Relaxed surfaces of Ba5Ru2O11 (C2/c)

Miller indices refer to the conventional cell with roughly a = 6.1 Å, b = 10.5 Å, c = 18.3 Å, beta = 91.3°. A slab's termination, or an adsorbate's site, needn't be the most stable one. Unless it was free, the lattice is the bulk crystal's, which may come from another functional.

A (110) slab (20 Ba, 44 O and 8 Ru atoms), relaxed in r2SCAN with the first 26 atoms held:
72
Lattice="5.9619 0 0 0.1599 18.0926 0 0 0 27.8439" pbc="T T F"
O 4.584 9.172 12.079
O 0.273 4.701 12.282
O 2.907 4.653 12.284
Ru 1.554 3.287 13.028
Ba 1.657 17.932 13.038
Ru 1.609 6.043 13.081
Ba 1.619 9.491 13.101
Ba 1.634 13.712 13.072
O 4.613 13.761 13.27
O 2.899 2.195 13.806
O 0.136 2.335 13.818
O 0.233 7.02 13.912
O 3.013 6.994 13.905
O 3.202 11.409 13.939
O 5.981 11.382 13.932
O 6.079 16.067 14.026
O 3.315 16.208 14.038
O 1.601 4.642 14.574
Ba 4.595 8.911 14.743
Ba 4.557 0.47 14.806
Ba 4.58 4.691 14.772
Ru 4.605 12.359 14.763
Ru 4.661 15.116 14.816
O 3.308 13.75 15.559
O 5.941 13.702 15.562
O 1.63 9.231 15.765
O 1.595 13.698 8.135
Ba 4.59 13.688 8.217
O 2.928 11.281 8.815
O 0.138 11.377 8.832
O 3.094 15.974 8.909
O 0.298 16.122 8.952
Ba 1.396 9.221 9.502
Ba 1.712 0.011 9.577
Ru 1.585 12.316 9.555
Ru 1.641 15.013 9.62
O 2.964 13.617 10.41
O 0.261 13.693 10.421
O 4.768 9.033 10.604
O 3.808 0.246 11.002
O 1.56 11.14 11.145
Ba 4.579 11.613 11.27
Ba 4.635 15.759 11.326
O 1.701 16.071 11.254
O 1.481 2.244 11.44
O 1.624 7.193 11.533
Ba 4.55 2.649 11.589
Ba 4.568 6.687 11.616
O 4.983 0.163 11.897
O 1.07 0.148 15.947
Ba 1.646 11.716 16.228
O 4.591 11.21 16.31
Ba 1.665 15.754 16.255
O 4.734 16.159 16.404
Ba 1.579 2.645 16.517
O 4.513 2.333 16.589
Ba 1.635 6.79 16.575
O 4.655 7.263 16.699
O 2.247 0.064 16.839
O 1.447 9.37 17.24
O 5.953 4.71 17.422
O 3.25 4.786 17.435
Ru 4.573 3.39 18.223
Ba 4.343 0.3 18.266
Ru 4.629 6.087 18.289
Ba 4.817 9.182 18.343
O 5.916 2.281 18.892
O 3.119 2.428 18.934
O 0.115 7.026 19.012
O 3.287 7.122 19.03
Ba 1.622 4.714 19.627
O 4.62 4.705 19.709

A (001) slab (20 Ba, 44 O and 8 Ru atoms), relaxed in r2SCAN:
72
Lattice="5.9619 0 0 0.0463 10.345 0 0 0 33.894" pbc="T T F"
O 3.687 7.385 7.908
O 5.175 7.379 7.906
Ba 4.42 4.923 8.328
Ba 1.456 8.933 8.326
O 2.965 0.026 9.968
O 5.833 0.012 9.97
O 4.416 2.457 9.956
O 0.047 5.108 10.174
O 2.818 5.089 10.165
O 1.454 7.599 10.289
Ba 4.434 7.781 10.446
Ba 1.426 2.481 10.463
Ru 4.403 0.833 10.886
Ru 1.442 5.923 11.143
O 3.089 1.577 12.347
O 5.725 1.563 12.349
O 4.44 9.631 12.319
Ba 4.413 4.209 12.446
Ba 1.455 9.418 12.433
O 1.433 4.368 12.463
O 0.115 6.692 12.5
O 2.782 6.672 12.499
Ru 4.401 0.751 13.72
Ru 1.442 5.899 13.852
Ba 1.427 2.434 14.432
Ba 4.429 7.66 14.436
O 3.052 10.27 14.693
O 5.833 10.259 14.696
O 4.409 2.301 14.829
O 0.053 5.088 14.817
O 2.819 5.073 14.819
O 1.451 7.468 14.921
Ba 4.42 4.196 16.632
Ba 1.463 9.382 16.649
O 1.416 1.644 16.944
O 1.427 3.129 16.935
O 4.413 6.924 16.947
O 4.423 8.41 16.937
Ba 4.396 0.671 17.232
Ba 1.437 5.857 17.249
O 4.416 2.585 18.961
O 3.03 4.97 19.062
O 5.797 4.976 19.065
O 1.454 7.752 19.054
O 0.066 10.132 19.185
O 2.847 10.134 19.191
Ba 1.424 2.393 19.445
Ba 4.428 7.619 19.449
Ru 4.413 4.154 20.03
Ru 1.454 9.302 20.163
Ba 4.398 0.635 21.448
O 3.081 3.366 21.38
O 5.748 3.376 21.384
O 4.409 5.685 21.419
Ba 1.44 5.844 21.435
O 0.134 8.481 21.534
O 2.77 8.484 21.536
O 1.404 0.421 21.564
Ru 4.411 4.13 22.739
Ru 1.452 9.22 22.997
Ba 1.423 2.273 23.436
Ba 4.427 7.571 23.419
O 4.413 2.454 23.592
O 3.019 4.947 23.709
O 5.79 4.962 23.716
O 1.452 7.596 23.927
O 2.885 10.037 23.913
O 5.98 10.031 23.914
Ba 4.4 1.12 25.556
Ba 1.431 5.13 25.554
O 0.68 2.673 25.972
O 2.168 2.67 25.979

A (130) slab (40 Ba, 88 O and 16 Ru atoms), relaxed in r2SCAN with the first 60 atoms held:
144
Lattice="10.3451 0 0 -0.2719 18.0913 0 0 0 27.5817" pbc="T T F"
O 7.381 0.017 11.656
Ba 4.277 0.315 12.268
O 2.472 2.217 12.324
Ba 7.722 2.523 12.299
Ru 0.84 3.158 12.307
Ba 4.248 4.536 12.282
O 9.619 4.49 12.279
Ru 0.746 5.914 12.276
Ba 7.652 6.549 12.293
O 2.29 7.02 12.271
Ba 4.213 8.756 12.304
O 6.873 9.057 12.306
O 8.359 9.061 12.295
Ba 0.674 9.361 12.297
O 2.597 11.098 12.33
Ba 7.581 11.568 12.308
Ru 4.142 12.204 12.324
Ba 0.64 13.581 12.319
O 5.613 13.628 12.322
Ru 4.047 14.959 12.294
Ba 7.51 15.595 12.302
O 2.415 15.901 12.277
Ba 0.61 17.802 12.333
O 8.123 0.009 12.944
O 1.57 4.571 13.597
O 3.33 13.57 13.638
O 4.814 16.051 13.645
O 0.071 2.182 13.72
O -0.094 6.866 13.665
O 4.987 11.254 13.716
O 5.259 2.04 13.936
O 6.743 4.521 13.944
O 5.087 6.838 13.866
O 10.167 11.225 13.917
O 10.002 15.909 13.862
O 8.503 13.52 13.985
O 1.95 18.082 14.637
Ba 9.463 0.289 15.248
O 7.658 2.19 15.305
Ba 2.563 2.497 15.28
Ru 6.026 3.132 15.288
O 4.46 4.464 15.26
Ba 9.434 4.51 15.263
Ru 5.932 5.888 15.257
Ba 2.492 6.523 15.274
O 7.476 6.993 15.251
Ba 9.399 8.73 15.285
O 1.714 9.031 15.286
O 3.2 9.034 15.276
Ba 5.86 9.335 15.278
O 7.783 11.072 15.311
Ba 2.422 11.542 15.288
Ru 9.327 12.178 15.305
O 0.454 13.602 15.303
Ba 5.826 13.555 15.3
Ru 9.233 14.933 15.275
Ba 2.351 15.568 15.283
O 7.601 15.875 15.258
Ba 5.796 17.776 15.314
O 2.692 18.074 15.925
O 10.021 16.013 8.044
O 5.148 2.036 8.137
O 6.827 4.569 8.132
O 5.072 6.996 8.094
O 10.158 11.162 8.132
O 8.375 13.545 8.159
O 1.837 0.11 9.107
Ba 9.56 0.161 9.201
O 7.663 2.121 9.332
Ru 6.053 3.162 9.289
Ru 5.998 5.938 9.284
Ba 9.435 8.933 9.296
Ba 5.794 9.201 9.302
Ru 9.229 12.21 9.327
Ru 9.143 14.979 9.274
O 7.538 16.016 9.298
O 4.512 4.53 9.396
O 7.543 7.084 9.374
O 7.695 11.053 9.419
O 0.364 13.635 9.438
Ba 5.75 17.983 9.37
Ba 2.817 2.492 9.49
Ba 2.764 6.607 9.484
Ba 2.117 11.539 9.511
Ba 2.016 15.681 9.462
Ba 9.134 4.544 9.556
O 1.703 8.984 9.636
Ba 6.073 13.586 9.585
O 3.17 9.164 9.658
O 2.913 0.015 10.114
O 6.835 4.56 10.679
O 8.386 13.596 10.711
O 9.953 16.083 10.711
O 5.236 2.178 10.778
O -0.082 6.82 10.828
O 5.117 6.893 10.754
O 10.121 11.263 10.795
O 4.786 15.91 10.817
O 0.067 2.123 10.903
O 1.58 4.545 10.93
O 4.968 11.293 10.88
O 3.298 13.548 10.973
O 6.775 4.544 16.609
O 5.106 6.799 16.703
O 8.493 13.547 16.652
O 10.005 15.968 16.68
O 5.287 2.182 16.765
O -0.047 6.827 16.786
O 4.957 11.198 16.827
O 10.156 11.272 16.753
O 4.837 15.913 16.805
O 0.119 2.005 16.873
O 1.686 4.494 16.87
O 3.239 13.531 16.903
O 7.17 18.075 17.463
O 6.905 8.928 17.922
O 8.372 9.108 17.948
Ba 4 4.506 17.997
Ba 0.939 13.547 18.026
Ba 8.057 2.41 18.12
O 9.71 4.456 18.145
Ba 7.957 6.552 18.07
Ba 7.31 11.485 18.097
Ba 7.257 15.6 18.091
Ba 4.322 0.108 18.212
O 2.379 7.037 18.162
O 2.532 11.007 18.208
O 5.562 13.562 18.186
O 2.41 15.97 18.25
O 2.535 2.076 18.285
Ru 0.93 3.112 18.309
Ru 0.845 5.881 18.254
Ba 4.28 8.89 18.281
Ba 0.64 9.158 18.285
Ru 4.076 12.153 18.298
Ru 4.02 14.93 18.293
Ba 0.512 17.929 18.384
O 8.231 17.982 18.486
O 1.699 4.546 19.423
O -0.084 6.93 19.449
O 3.246 13.522 19.449
O 4.924 16.055 19.445
O 0.052 2.079 19.54
O 5.002 11.095 19.488
